Relaxed crystal structures

VO2 (Fd-3m), relaxed in r2SCAN+U:
{"group": "Fd-3m", "origin": 2, "cell": {"a": 8.163}, "sites": [["V", "8a", 0.125, 0.125, 0.125], ["O", "16c", 0, 0, 0]]}

CuV2O6 (P21/c), relaxed in r2SCAN+U:
{"group": "P2_1/c", "cell": {"a": 8.783, "b": 4.547, "c": 5.755, "beta": 100.07}, "sites": [["Cu", "2a", 0, 0, 0], ["V", "4e", 0.2781, 0.3838, 0.2578], ["O", "4e", 0.0838, 0.2801, 0.2461], ["O", "4e", 0.3733, 0.2634, 0.5374], ["O", "4e", 0.2733, 0.7349, 0.2482]]}

CuV2O6 (Pm), relaxed in r2SCAN+U:
{"group": "Pm", "cell": {"a": 3.954, "b": 3.562, "c": 7.484, "beta": 106.61}, "sites": [["Cu", "1a", 0, 0, 0], ["V", "1a", 0.7184, 0, 0.3007], ["V", "1b", 0.7057, 0.5, 0.6409], ["O", "1a", 0.5156, 0, 0.058], ["O", "1a", 0.1263, 0, 0.2873], ["O", "1b", 0.6576, 0.5, 0.3534], ["O", "1a", 0.7703, 0, 0.5777], ["O", "1b", 0.2969, 0.5, 0.6308], ["O", "1b", 0.9194, 0.5, 0.8794]]}
